Relaxed structures from a DFT study of Al substituting for Si at the (101) twin boundary in MnP-type NiSi

They can include metastable forms and reference structures, such as a clean host or a free molecule. Learned potentials proposed many of the starting structures, and made any amorphous part.

A periodic cell (AlNi112Si111), relaxed in r2SCAN with the first 40 atoms held:
224
Lattice="6.6893 7.5588 0 -6.6893 7.5588 0 0 0 26.6576" pbc="T T T"
Si -4.18 5.128 0.208
Si 2.509 5.129 0.208
Si -0.836 4.463 0.3
Ni -2.244 6.385 0.345
Ni 0.572 6.385 0.345
Ni 4.445 6.385 0.345
Si -0.836 12.023 0.3
Ni 0.572 13.943 0.345
Ni -2.636 4.137 1.7
Ni 0.964 4.137 1.699
Ni -2.636 11.696 1.7
Ni 0.964 11.696 1.699
Si 0.841 1.821 1.822
Ni -4.182 7.773 1.778
Ni 2.507 7.773 1.778
Si -2.514 9.378 1.822
Si 0.841 9.38 1.822
Si 4.175 9.378 1.822
Ni -0.835 7.816 1.908
Ni 5.854 7.816 1.908
Ni -0.835 4.036 24.75
Ni -0.835 11.595 24.75
Si -2.514 5.599 24.836
Si 0.841 5.6 24.835
Si 4.175 5.599 24.836
Si 0.841 13.159 24.835
Ni 2.507 3.994 24.88
Ni 2.507 11.553 24.88
Ni -5.725 7.917 24.958
Ni -2.636 7.916 24.958
Ni 0.964 7.916 24.958
Ni 4.053 7.916 24.958
Ni -2.244 2.605 26.313
Ni 0.572 2.605 26.313
Ni -2.244 10.165 26.313
Ni 0.572 10.164 26.313
Si -0.836 8.243 26.357
Si 5.853 8.243 26.357
Si -4.18 8.908 26.449
Si 2.509 8.908 26.449
Si -2.507 6.304 2.583
Si 0.833 6.302 2.585
Si 4.183 6.303 2.585
Si 0.83 13.861 2.585
Si -0.836 4.367 3.191
Si -0.837 11.926 3.196
Si 2.508 4.403 3.317
Si 2.507 11.962 3.313
Si -4.183 8.861 3.827
Si 2.507 8.861 3.828
Si -0.837 1.302 3.884
Si -0.836 8.861 3.883
Ni -2.505 2.865 4.023
Ni 0.829 2.866 4.026
Ni -2.505 10.425 4.026
Ni 0.83 10.425 4.026
Ni -4.184 6.609 4.131
Ni -0.836 6.573 4.137
Ni 2.507 6.609 4.135
Ni -0.838 14.133 4.141
Ni -0.835 4.365 5.498
Ni 2.508 4.37 5.546
Ni -5.847 8.216 5.46
Ni -2.514 8.215 5.451
Ni 0.842 8.216 5.46
Ni 4.175 8.211 5.454
Ni -0.835 11.929 5.505
Ni 2.509 11.923 5.54
Si -2.507 5.947 5.675
Si 0.834 5.955 5.691
Si 4.183 5.952 5.692
Si 0.837 13.513 5.691
Si -2.507 2.852 6.29
Si 0.832 2.863 6.299
Si -2.507 10.419 6.292
Si 0.832 10.422 6.299
Si -4.181 8.501 7.027
Si -0.837 8.495 7.022
Si 2.509 8.489 7.032
Si 5.852 8.483 7.027
Si -4.182 5.397 7.644
Si -0.839 5.389 7.63
Si -0.839 12.96 7.644
Si 2.507 5.409 7.657
Ni -5.848 6.984 7.816
Ni -2.51 6.985 7.773
Ni 0.823 6.984 7.816
Ni 4.18 6.982 7.808
Ni -0.846 3.13 7.863
Ni 2.514 3.143 7.869
Ni -0.846 10.698 7.865
Ni 2.515 10.692 7.867
Ni -2.507 4.733 9.19
Ni 0.833 4.778 9.186
Ni 4.182 4.759 9.209
Ni 0.835 12.336 9.186
Ni -4.169 8.497 9.293
Ni -0.848 8.496 9.293
Ni 2.5 8.483 9.291
Ni 5.862 8.482 9.291
Si 0.837 2.488 9.435
Si 0.834 10.047 9.435
Si 4.18 10.038 9.493
Si -2.509 10.073 9.508
Si -2.508 6.942 9.997
Si -5.813 6.985 10.113
Si 0.793 6.985 10.112
Si 4.181 6.964 10.066
Si -4.176 5.047 10.744
Si -0.841 5.048 10.745
Si 2.493 5.062 10.774
Si -0.821 12.622 10.775
Ni 0.814 3.527 11.409
Ni 0.855 11.086 11.409
Si -0.838 1.962 11.5
Si -4.177 9.546 11.508
Si -0.845 9.546 11.508
Si 2.506 9.521 11.5
Ni -2.51 3.558 11.551
Ni -4.026 7.222 11.627
Ni -0.993 7.223 11.629
Ni 2.533 7.233 11.584
Ni 5.827 7.233 11.585
Ni -2.51 11.17 11.559
Ni 2.119 4.95 12.999
Ni -0.589 4.954 12.986
Al 4.179 6.162 13.044
Si -5.822 6.888 13.033
Si 0.803 6.888 13.033
Ni -0.449 12.508 13
Ni 2.259 12.513 12.986
Si -2.51 6.225 13.132
Si 4.18 9.948 13.529
Si -2.509 10.049 13.539
Si 0.816 3.084 13.626
Si 0.856 10.642 13.626
Ni -0.572 1.16 13.673
Ni 2.243 8.718 13.673
Ni -4.429 8.753 13.675
Ni -0.59 8.753 13.675
Ni -0.984 3.415 15.026
Ni 2.618 3.435 15.034
Ni -0.947 10.994 15.033
Ni 2.655 10.974 15.027
Si 2.513 5.759 15.14
Ni -2.51 7.352 15.121
Ni 4.18 7.353 15.145
Si -0.844 13.317 15.14
Si -4.168 5.736 15.155
Si -0.852 5.736 15.155
Ni -5.832 7.314 15.24
Ni 0.813 7.314 15.24
Si -0.833 1.253 15.916
Si -4.18 8.834 15.917
Si -0.838 8.834 15.917
Si 2.505 8.811 15.917
Si 0.822 3.197 16.523
Si 0.848 10.755 16.523
Si -2.508 10.737 16.637
Si -2.508 3.154 16.655
Si -2.509 6.265 17.167
Si 0.835 6.265 17.21
Si 4.181 6.26 17.161
Si 0.837 13.824 17.21
Ni -0.831 4.699 17.36
Ni 2.497 4.703 17.355
Ni -0.824 12.261 17.355
Ni 2.504 12.258 17.36
Ni 0.838 0.993 17.472
Ni -2.507 8.523 17.465
Ni 4.182 8.516 17.481
Ni 0.832 8.552 17.472
Ni 0.831 3.2 18.834
Ni -4.177 6.915 18.788
Ni -0.842 6.911 18.792
Ni 2.511 6.912 18.789
Ni 5.848 6.909 18.793
Ni 0.835 10.759 18.834
Ni -2.509 3.2 18.88
Ni -2.509 10.762 18.87
Si -0.835 1.61 19.026
Si -4.183 9.181 19.01
Si -0.837 9.173 19.024
Si 2.504 9.177 19.013
Si -0.833 4.707 19.631
Si 2.505 4.711 19.623
Si -0.833 12.264 19.628
Si 2.505 12.271 19.627
Si -5.857 6.638 20.36
Si -2.507 6.634 20.363
Si 0.832 6.639 20.359
Si 4.183 6.633 20.362
Si 0.836 2.174 20.965
Si -2.507 9.727 20.976
Si 0.836 9.733 20.965
Si 4.182 9.723 20.982
Ni -4.181 8.144 21.115
Ni 2.507 8.142 21.117
Ni -2.514 4.431 21.202
Ni 0.842 4.434 21.199
Ni -0.835 8.145 21.156
Ni 5.855 8.144 21.158
Ni -2.514 11.991 21.201
Ni 0.842 11.993 21.199
Ni -0.836 2.793 22.519
Ni -4.183 10.388 22.524
Ni -0.837 10.353 22.519
Ni 2.505 10.388 22.525
Ni -5.859 6.644 22.631
Ni -2.505 6.643 22.631
Ni 0.829 6.644 22.631
Ni 4.185 6.643 22.631
Si -4.182 5.081 22.829
Si -0.837 5.08 22.773
Si 2.507 5.081 22.829
Si -0.837 12.639 22.773
Si -4.182 8.182 23.342
Si 2.507 8.181 23.343
Si -0.837 8.147 23.464
Si 5.853 8.146 23.465
Si 0.832 2.522 24.073
Si -2.506 10.082 24.073
Si 0.831 10.081 24.073
Si 4.183 10.083 24.073

A periodic cell (AlNi112Si111), relaxed in r2SCAN with the first 40 atoms held:
224
Lattice="6.6893 7.5588 0 -6.6893 7.5588 0 0 0 26.6576" pbc="T T T"
Si -4.18 5.128 0.208
Si 2.509 5.129 0.208
Si -0.836 4.463 0.3
Ni -2.244 6.385 0.345
Ni 0.572 6.385 0.345
Ni 4.445 6.385 0.345
Si -0.836 12.023 0.3
Ni 0.572 13.943 0.345
Ni -2.636 4.137 1.7
Ni 0.964 4.137 1.699
Ni -2.636 11.696 1.7
Ni 0.964 11.696 1.699
Si 0.841 1.821 1.822
Ni -4.182 7.773 1.778
Ni 2.507 7.773 1.778
Si -2.514 9.378 1.822
Si 0.841 9.38 1.822
Si 4.175 9.378 1.822
Ni -0.835 7.816 1.908
Ni 5.854 7.816 1.908
Ni -0.835 4.036 24.75
Ni -0.835 11.595 24.75
Si -2.514 5.599 24.836
Si 0.841 5.6 24.835
Si 4.175 5.599 24.836
Si 0.841 13.159 24.835
Ni 2.507 3.994 24.88
Ni 2.507 11.553 24.88
Ni -5.725 7.917 24.958
Ni -2.636 7.916 24.958
Ni 0.964 7.916 24.958
Ni 4.053 7.916 24.958
Ni -2.244 2.605 26.313
Ni 0.572 2.605 26.313
Ni -2.244 10.165 26.313
Ni 0.572 10.164 26.313
Si -0.836 8.243 26.357
Si 5.853 8.243 26.357
Si -4.18 8.908 26.449
Si 2.509 8.908 26.449
Si -2.507 6.303 2.585
Si 0.832 6.302 2.585
Si 4.184 6.303 2.585
Si 0.831 13.86 2.586
Si -0.836 4.368 3.195
Si -0.836 11.926 3.195
Si 2.508 4.403 3.317
Si 2.507 11.962 3.316
Si -4.183 8.862 3.828
Si 2.509 8.862 3.828
Si -0.835 1.302 3.884
Si -0.838 8.861 3.884
Ni -2.504 2.866 4.026
Ni 0.83 2.867 4.027
Ni -2.506 10.425 4.027
Ni 0.83 10.424 4.027
Ni -4.184 6.609 4.134
Ni -0.838 6.574 4.139
Ni 2.508 6.61 4.133
Ni -0.836 14.133 4.14
Ni -0.833 4.37 5.505
Ni 2.508 4.37 5.546
Ni -5.847 8.22 5.461
Ni -2.518 8.214 5.453
Ni 0.843 8.221 5.453
Ni 4.18 8.214 5.453
Ni -0.834 11.928 5.504
Ni 2.509 11.927 5.544
Si -2.505 5.949 5.685
Si 4.181 5.949 5.685
Si 0.836 5.957 5.689
Si 0.836 13.518 5.696
Si -2.506 2.857 6.295
Si 0.833 2.867 6.301
Si -2.508 10.416 6.295
Si 0.833 10.424 6.298
Si -4.186 8.499 7.035
Si -0.837 8.491 7.022
Si 2.509 8.496 7.027
Si 5.859 8.493 7.031
Si -4.189 5.402 7.65
Si -0.832 12.953 7.636
Si -0.827 5.405 7.652
Si 2.495 5.413 7.666
Ni -5.856 6.983 7.833
Ni -2.516 6.985 7.783
Ni 0.833 6.995 7.786
Ni 4.186 6.985 7.783
Ni -0.844 3.139 7.866
Ni 2.513 3.142 7.871
Ni -0.842 10.696 7.861
Ni 2.512 10.698 7.865
Ni -2.517 4.741 9.196
Ni 4.193 4.741 9.196
Ni 0.834 4.761 9.188
Ni 0.835 12.318 9.195
Ni -4.189 8.484 9.306
Ni -0.896 8.509 9.282
Ni 2.569 8.509 9.282
Ni 5.863 8.483 9.306
Si 0.836 2.49 9.445
Si 0.836 10 9.436
Si -2.529 10.067 9.507
Si 4.202 10.066 9.507
Si -2.498 6.939 10.012
Si 4.171 6.939 10.012
Si -5.854 6.976 10.148
Al 0.836 7.042 10.194
Si -0.84 5.052 10.75
Si 2.512 5.051 10.749
Si -4.192 5.034 10.75
Si -0.825 12.595 10.751
Ni 0.835 3.534 11.423
Ni 0.835 11.062 11.418
Si -0.842 1.967 11.509
Si -4.178 9.527 11.509
Si -0.854 9.51 11.494
Si 2.523 9.51 11.494
Ni -2.507 3.58 11.573
Ni -4.033 7.201 11.637
Ni 5.705 7.202 11.638
Ni -2.511 11.139 11.573
Ni -1.06 7.213 11.701
Ni 2.731 7.212 11.7
Ni -0.557 4.961 12.995
Ni 2.228 4.962 12.995
Si -5.853 6.891 13.013
Si 0.836 6.915 12.987
Ni -0.54 12.506 12.99
Ni 2.211 12.507 12.99
Si -2.532 6.13 13.14
Si 4.203 6.13 13.14
Si -2.512 9.954 13.541
Si 4.184 9.953 13.542
Si 0.836 3.108 13.634
Si 0.836 10.652 13.637
Ni -0.555 1.182 13.674
Ni -4.462 8.741 13.674
Ni -0.566 8.747 13.681
Ni 2.238 8.747 13.681
Ni -0.969 3.42 15.028
Ni 2.641 3.42 15.029
Ni -0.969 10.977 15.029
Ni 2.641 10.976 15.031
Ni -2.513 7.34 15.098
Ni 4.184 7.34 15.098
Si -4.182 5.735 15.158
Si -0.844 5.737 15.16
Si 2.513 5.737 15.159
Ni -5.854 7.299 15.233
Ni 0.835 7.296 15.221
Si -0.838 13.294 15.158
Si -0.833 1.255 15.912
Si -4.184 8.813 15.913
Si -0.834 8.81 15.916
Si 2.507 8.809 15.916
Si 0.835 3.193 16.521
Si 0.835 10.748 16.521
Si -2.507 3.156 16.647
Si -2.508 10.715 16.648
Si -2.508 6.259 17.158
Si 0.836 6.26 17.208
Si 4.181 6.259 17.158
Si 0.836 13.82 17.216
Ni -0.83 4.696 17.357
Ni 2.503 4.696 17.357
Ni -0.83 12.253 17.355
Ni 2.503 12.254 17.355
Ni 0.835 0.988 17.468
Ni -2.508 8.509 17.464
Ni 0.835 8.543 17.467
Ni 4.184 8.509 17.464
Ni 0.833 3.197 18.831
Ni -4.176 6.91 18.785
Ni -0.842 6.907 18.789
Ni 2.513 6.91 18.785
Ni 5.846 6.907 18.789
Ni 0.834 10.755 18.83
Ni -2.509 3.199 18.874
Ni -2.509 10.758 18.874
Si -0.836 1.609 19.023
Si -4.183 9.175 19.009
Si -0.836 9.167 19.022
Si 2.506 9.175 19.009
Si -0.833 4.703 19.63
Si 2.505 4.709 19.625
Si -0.833 12.262 19.628
Si 2.505 12.267 19.624
Si -5.857 6.636 20.357
Si -2.506 6.631 20.362
Si 0.833 6.636 20.358
Si 4.183 6.631 20.362
Si 0.836 2.172 20.964
Si -2.507 9.723 20.978
Si 0.836 9.731 20.963
Si 4.182 9.723 20.978
Ni -4.181 8.141 21.114
Ni 2.508 8.141 21.113
Ni -2.514 4.429 21.201
Ni 0.842 4.432 21.198
Ni -0.834 8.142 21.155
Ni 5.855 8.142 21.155
Ni -2.514 11.988 21.201
Ni 0.842 11.991 21.197
Ni -0.836 2.793 22.518
Ni -4.183 10.387 22.524
Ni -0.836 10.351 22.518
Ni 2.506 10.387 22.524
Ni -5.859 6.643 22.63
Ni -2.505 6.642 22.63
Ni 0.83 6.643 22.63
Ni 4.185 6.642 22.63
Si -4.182 5.08 22.829
Si -0.837 5.079 22.773
Si 2.507 5.08 22.829
Si -0.837 12.638 22.773
Si -4.182 8.18 23.342
Si 2.507 8.18 23.342
Si -0.836 8.145 23.463
Si 5.853 8.146 23.463
Si 0.832 2.522 24.073
Si -2.506 10.082 24.073
Si 0.832 10.08 24.073
Si 4.183 10.082 24.073

A periodic cell (AlNi112Si111), relaxed in r2SCAN with the first 40 atoms held:
224
Lattice="6.6893 7.5588 0 -6.6893 7.5588 0 0 0 26.6576" pbc="T T T"
Si -4.18 5.128 0.208
Si 2.509 5.129 0.208
Si -0.836 4.463 0.3
Ni -2.244 6.385 0.345
Ni 0.572 6.385 0.345
Ni 4.445 6.385 0.345
Si -0.836 12.023 0.3
Ni 0.572 13.943 0.345
Ni -2.636 4.137 1.7
Ni 0.964 4.137 1.699
Ni -2.636 11.696 1.7
Ni 0.964 11.696 1.699
Si 0.841 1.821 1.822
Ni -4.182 7.773 1.778
Ni 2.507 7.773 1.778
Si -2.514 9.378 1.822
Si 0.841 9.38 1.822
Si 4.175 9.378 1.822
Ni -0.835 7.816 1.908
Ni 5.854 7.816 1.908
Ni -0.835 4.036 24.75
Ni -0.835 11.595 24.75
Si -2.514 5.599 24.836
Si 0.841 5.6 24.835
Si 4.175 5.599 24.836
Si 0.841 13.159 24.835
Ni 2.507 3.994 24.88
Ni 2.507 11.553 24.88
Ni -5.725 7.917 24.958
Ni -2.636 7.916 24.958
Ni 0.964 7.916 24.958
Ni 4.053 7.916 24.958
Ni -2.244 2.605 26.313
Ni 0.572 2.605 26.313
Ni -2.244 10.165 26.313
Ni 0.572 10.164 26.313
Si -0.836 8.243 26.357
Si 5.853 8.243 26.357
Si -4.18 8.908 26.449
Si 2.509 8.908 26.449
Si -2.506 6.304 2.584
Si 0.833 6.302 2.584
Si 4.183 6.303 2.585
Si 0.831 13.861 2.584
Si -0.836 4.368 3.192
Si -0.836 11.927 3.194
Si 2.508 4.403 3.316
Si 2.507 11.963 3.314
Si -4.181 8.863 3.828
Si 2.507 8.861 3.829
Si -0.838 1.303 3.883
Si -0.834 8.862 3.883
Ni -2.506 2.866 4.026
Ni 0.83 2.867 4.025
Ni -2.504 10.425 4.026
Ni 0.831 10.426 4.027
Ni -4.184 6.61 4.132
Ni -0.835 6.574 4.138
Ni 2.506 6.61 4.134
Ni -0.837 14.133 4.139
Ni -0.832 4.369 5.501
Ni 2.509 4.369 5.544
Ni -5.849 8.219 5.455
Ni -2.509 8.217 5.451
Ni 0.843 8.218 5.461
Ni 4.176 8.214 5.456
Ni -0.834 11.928 5.504
Ni 2.509 11.926 5.541
Si -2.505 5.95 5.676
Si 0.837 5.958 5.694
Si 4.183 5.95 5.683
Si 0.836 13.517 5.693
Si -2.505 2.858 6.293
Si 0.833 2.864 6.298
Si -2.505 10.418 6.295
Si 0.832 10.424 6.3
Si -4.183 8.5 7.02
Si -0.832 8.493 7.029
Si 2.506 8.497 7.034
Si 5.856 8.49 7.028
Si -4.182 5.409 7.638
Si -0.842 5.398 7.632
Si -0.831 12.957 7.638
Si 2.507 5.404 7.654
Ni -5.854 6.987 7.822
Ni -2.509 6.99 7.774
Ni 0.835 6.985 7.824
Ni 4.18 6.985 7.786
Ni -0.841 3.136 7.864
Ni 2.513 3.143 7.867
Ni -0.845 10.696 7.869
Ni 2.514 10.698 7.868
Ni -2.52 4.741 9.186
Ni 0.822 4.794 9.184
Ni 4.194 4.752 9.194
Ni 0.856 12.34 9.187
Ni -4.185 8.493 9.273
Ni -0.821 8.49 9.299
Ni 2.501 8.484 9.302
Ni 5.856 8.479 9.295
Si 0.829 2.501 9.449
Si 0.84 10.054 9.443
Si 4.181 10.044 9.493
Si -2.5 10.063 9.515
Si 4.179 6.946 10.018
Si -2.523 6.972 10.001
Si -5.824 7.009 10.14
Si 0.835 6.983 10.142
Si 2.502 5.003 10.747
Si -0.87 5.092 10.735
Si -0.797 12.635 10.736
Si -4.175 5.028 10.754
Ni 0.733 3.597 11.402
Ni 0.83 11.09 11.422
Si -0.835 1.954 11.5
Ni -2.487 3.565 11.545
Si -0.855 9.532 11.509
Si 2.517 9.529 11.506
Al -4.205 9.566 11.525
Ni -4.028 7.162 11.643
Ni -0.988 7.225 11.634
Ni 2.634 7.199 11.63
Ni 5.732 7.213 11.63
Ni -2.43 11.203 11.573
Ni 2.23 4.939 12.976
Ni -0.594 4.986 12.997
Si -5.826 6.918 13.018
Si 0.83 6.885 13.02
Ni -0.532 12.541 12.993
Ni 2.244 12.512 12.995
Si -2.519 6.23 13.15
Si 4.184 6.163 13.1
Si -2.515 9.979 13.53
Si 4.183 9.988 13.534
Si 0.836 3.087 13.595
Si 0.839 10.664 13.634
Ni -0.567 1.177 13.675
Ni -4.433 8.718 13.732
Ni -0.561 8.742 13.677
Ni 2.241 8.74 13.669
Ni -0.959 3.423 15.023
Ni 2.624 3.417 15.04
Ni -0.969 10.979 15.023
Ni 2.641 10.982 15.032
Si 2.51 5.73 15.143
Ni 4.174 7.334 15.089
Ni -2.514 7.353 15.132
Si -4.181 5.743 15.16
Si -0.845 5.746 15.161
Ni -5.865 7.294 15.246
Ni 0.844 7.303 15.234
Si -0.849 13.293 15.16
Si -0.838 1.254 15.91
Si -4.192 8.815 15.949
Si -0.828 8.816 15.914
Si 2.509 8.817 15.909
Si 0.827 3.188 16.527
Si 0.835 10.753 16.522
Si -2.502 3.158 16.644
Si -2.509 10.718 16.645
Si -2.506 6.259 17.168
Si 0.837 6.263 17.213
Si 4.177 6.257 17.153
Si 0.829 13.815 17.221
Ni -0.828 4.696 17.361
Ni 2.499 4.694 17.356
Ni -0.836 12.25 17.361
Ni 2.504 12.255 17.359
Ni 0.82 0.984 17.481
Ni -2.5 8.514 17.473
Ni 0.839 8.548 17.469
Ni 4.181 8.508 17.461
Ni 0.829 3.195 18.836
Ni -4.179 6.909 18.788
Ni -0.84 6.907 18.793
Ni 2.514 6.909 18.785
Ni 5.84 6.905 18.793
Ni 0.835 10.756 18.832
Ni -2.51 3.199 18.873
Ni -2.51 10.755 18.875
Si -0.844 1.608 19.029
Si -4.186 9.174 19.011
Si -0.833 9.168 19.026
Si 2.507 9.175 19.01
Si -0.833 4.704 19.633
Si 2.505 4.706 19.624
Si -0.836 12.26 19.632
Si 2.505 12.267 19.627
Si -5.86 6.636 20.358
Si -2.507 6.632 20.363
Si 0.835 6.635 20.359
Si 4.18 6.628 20.365
Si 0.835 2.17 20.967
Si -2.508 9.721 20.979
Si 0.836 9.731 20.965
Si 4.181 9.724 20.979
Ni -4.183 8.14 21.116
Ni 2.508 8.141 21.115
Ni -2.515 4.43 21.203
Ni 0.842 4.431 21.199
Ni -0.833 8.142 21.157
Ni 5.852 8.141 21.158
Ni -2.516 11.986 21.204
Ni 0.841 11.991 21.199
Ni -0.837 2.792 22.519
Ni -4.184 10.386 22.525
Ni -0.836 10.351 22.519
Ni 2.506 10.387 22.524
Ni -5.861 6.643 22.631
Ni -2.505 6.642 22.631
Ni 0.831 6.643 22.631
Ni 4.184 6.642 22.632
Si -4.183 5.081 22.829
Si -0.837 5.079 22.773
Si 2.507 5.079 22.83
Si -0.838 12.637 22.773
Si -4.182 8.18 23.343
Si 2.507 8.181 23.343
Si -0.836 8.145 23.464
Si 5.852 8.146 23.465
Si 0.832 2.522 24.073
Si -2.506 10.082 24.073
Si 0.832 10.081 24.073
Si 4.183 10.082 24.074

A periodic cell (AlNi112Si111), relaxed in r2SCAN with the first 40 atoms held:
224
Lattice="6.6893 7.5588 0 -6.6893 7.5588 0 0 0 26.6576" pbc="T T T"
Si -4.18 5.128 0.208
Si 2.509 5.129 0.208
Si -0.836 4.463 0.3
Ni -2.244 6.385 0.345
Ni 0.572 6.385 0.345
Ni 4.445 6.385 0.345
Si -0.836 12.023 0.3
Ni 0.572 13.943 0.345
Ni -2.636 4.137 1.7
Ni 0.964 4.137 1.699
Ni -2.636 11.696 1.7
Ni 0.964 11.696 1.699
Si 0.841 1.821 1.822
Ni -4.182 7.773 1.778
Ni 2.507 7.773 1.778
Si -2.514 9.378 1.822
Si 0.841 9.38 1.822
Si 4.175 9.378 1.822
Ni -0.835 7.816 1.908
Ni 5.854 7.816 1.908
Ni -0.835 4.036 24.75
Ni -0.835 11.595 24.75
Si -2.514 5.599 24.836
Si 0.841 5.6 24.835
Si 4.175 5.599 24.836
Si 0.841 13.159 24.835
Ni 2.507 3.994 24.88
Ni 2.507 11.553 24.88
Ni -5.725 7.917 24.958
Ni -2.636 7.916 24.958
Ni 0.964 7.916 24.958
Ni 4.053 7.916 24.958
Ni -2.244 2.605 26.313
Ni 0.572 2.605 26.313
Ni -2.244 10.165 26.313
Ni 0.572 10.164 26.313
Si -0.836 8.243 26.357
Si 5.853 8.243 26.357
Si -4.18 8.908 26.449
Si 2.509 8.908 26.449
Si -2.507 6.304 2.584
Si 0.832 6.302 2.584
Si 4.184 6.303 2.585
Si 0.83 13.86 2.584
Si -0.836 4.368 3.192
Si -0.837 11.926 3.194
Si 2.507 4.404 3.316
Si 2.507 11.962 3.314
Si -4.184 8.862 3.827
Si 2.509 8.862 3.827
Si -0.836 1.301 3.885
Si -0.837 8.862 3.884
Ni -2.504 2.866 4.026
Ni 0.829 2.867 4.026
Ni -2.506 10.425 4.026
Ni 0.83 10.425 4.025
Ni -4.185 6.61 4.132
Ni -0.836 6.574 4.137
Ni 2.506 6.61 4.133
Ni -0.836 14.132 4.14
Ni -0.834 4.368 5.499
Ni 2.509 4.368 5.544
Ni -5.847 8.217 5.461
Ni -2.518 8.216 5.451
Ni 0.845 8.219 5.455
Ni 4.176 8.213 5.456
Ni -0.834 11.928 5.503
Ni 2.507 11.926 5.542
Si 4.183 5.95 5.683
Si -2.509 5.95 5.676
Si 0.836 5.958 5.692
Si 0.835 13.516 5.695
Si -2.508 2.858 6.293
Si 0.833 2.864 6.299
Si -2.508 10.417 6.295
Si 0.832 10.422 6.298
Si -4.185 8.498 7.034
Si -0.834 8.494 7.015
Si 2.505 8.495 7.032
Si 5.855 8.49 7.029
Si -4.179 5.405 7.646
Si -0.839 5.4 7.623
Si -0.838 12.955 7.641
Si 2.499 5.405 7.651
Ni -5.858 6.985 7.825
Ni -2.51 6.989 7.774
Ni 0.83 6.987 7.822
Ni 4.18 6.984 7.786
Ni -0.845 3.136 7.863
Ni 2.514 3.14 7.873
Ni -0.844 10.698 7.863
Ni 2.511 10.697 7.868
Ni -2.493 4.741 9.186
Ni 0.813 4.781 9.186
Ni 4.171 4.752 9.194
Ni 0.848 12.352 9.184
Ni -4.196 8.49 9.299
Ni -0.832 8.493 9.273
Ni 2.506 8.478 9.295
Ni 5.862 8.483 9.303
Si 0.831 2.494 9.443
Si 0.843 10.06 9.449
Si 4.181 10.044 9.492
Si -2.517 10.063 9.515
Si 4.184 6.945 10.018
Si -2.494 6.972 10.001
Si -5.853 6.982 10.142
Si 0.805 7.008 10.139
Si -4.147 5.09 10.735
Si 2.469 5.076 10.735
Si -0.83 12.562 10.748
Si -0.842 5.028 10.755
Ni 0.84 3.53 11.422
Ni 0.937 11.155 11.402
Si -0.848 1.969 11.506
Ni -2.532 3.565 11.545
Si -4.166 9.531 11.509
Si 2.504 9.512 11.5
Al -0.815 9.565 11.524
Ni -4.03 7.224 11.633
Ni -0.99 7.163 11.644
Ni 2.627 7.212 11.629
Ni 5.727 7.199 11.631
Ni -2.59 11.203 11.573
Ni -0.573 4.952 12.995
Ni 2.203 4.982 12.992
Si -5.847 6.884 13.02
Si 0.809 6.917 13.018
Ni -0.559 12.497 12.976
Ni 2.265 12.545 12.997
Si -2.499 6.23 13.15
Si 4.176 6.164 13.1
Si -2.503 9.979 13.53
Si 4.179 9.989 13.534
Si 0.834 3.104 13.633
Si 0.836 10.645 13.596
Ni -0.569 1.181 13.669
Ni -4.456 8.742 13.678
Ni -0.585 8.718 13.732
Ni 2.24 8.736 13.675
Ni -0.968 3.423 15.031
Ni 2.641 3.419 15.024
Ni -0.952 10.976 15.039
Ni 2.631 10.981 15.025
Ni 4.185 7.334 15.09
Ni -2.505 7.353 15.132
Si -0.841 13.288 15.143
Si -4.175 5.746 15.161
Si -0.839 5.742 15.16
Si 2.518 5.734 15.159
Ni -5.863 7.302 15.234
Ni 0.846 7.294 15.246
Si -0.837 1.258 15.909
Si -4.189 8.815 15.915
Si -0.824 8.815 15.948
Si 2.511 8.812 15.91
Si 0.836 3.193 16.522
Si 0.844 10.747 16.528
Si -2.512 3.158 16.644
Si -2.506 10.717 16.645
Si -2.51 6.258 17.169
Si 0.843 6.255 17.221
Si 4.185 6.257 17.153
Si 0.835 13.821 17.212
Ni -0.831 4.695 17.359
Ni 2.508 4.69 17.361
Ni -0.826 12.252 17.356
Ni 2.501 12.255 17.361
Ni 0.831 0.989 17.469
Ni -2.513 8.513 17.473
Ni 0.85 8.543 17.481
Ni 4.184 8.508 17.461
Ni 0.832 3.196 18.832
Ni -4.179 6.91 18.789
Ni -0.84 6.906 18.792
Ni 2.521 6.908 18.789
Ni 5.846 6.906 18.789
Ni 0.838 10.754 18.836
Ni -2.508 3.199 18.873
Ni -2.508 10.755 18.875
Si -0.838 1.608 19.023
Si -4.187 9.176 19.012
Si -0.834 9.166 19.024
Si 2.513 9.174 19.015
Si -0.832 4.703 19.631
Si 2.508 4.706 19.627
Si -0.832 12.259 19.628
Si 2.505 12.268 19.628
Si -5.859 6.635 20.359
Si -2.506 6.632 20.363
Si 0.836 6.636 20.359
Si 4.186 6.627 20.365
Si 0.836 2.172 20.965
Si -2.506 9.721 20.979
Si 0.837 9.729 20.967
Si 4.184 9.724 20.979
Ni -4.182 8.14 21.115
Ni 2.512 8.14 21.117
Ni -2.513 4.43 21.203
Ni 0.843 4.432 21.199
Ni -0.833 8.141 21.157
Ni 5.855 8.142 21.156
Ni -2.512 11.986 21.204
Ni 0.841 11.99 21.199
Ni -0.835 2.793 22.519
Ni -4.183 10.386 22.524
Ni -0.835 10.35 22.52
Ni 2.507 10.387 22.525
Ni -5.86 6.643 22.631
Ni -2.504 6.642 22.631
Ni 0.832 6.643 22.631
Ni 4.186 6.642 22.632
Si -4.182 5.08 22.829
Si -0.836 5.08 22.773
Si 2.508 5.079 22.829
Si -0.836 12.637 22.774
Si -4.182 8.18 23.343
Si 2.508 8.18 23.344
Si -0.836 8.145 23.465
Si 5.853 8.146 23.465
Si 0.833 2.522 24.073
Si -2.506 10.082 24.073
Si 0.832 10.081 24.073
Si 4.184 10.082 24.073
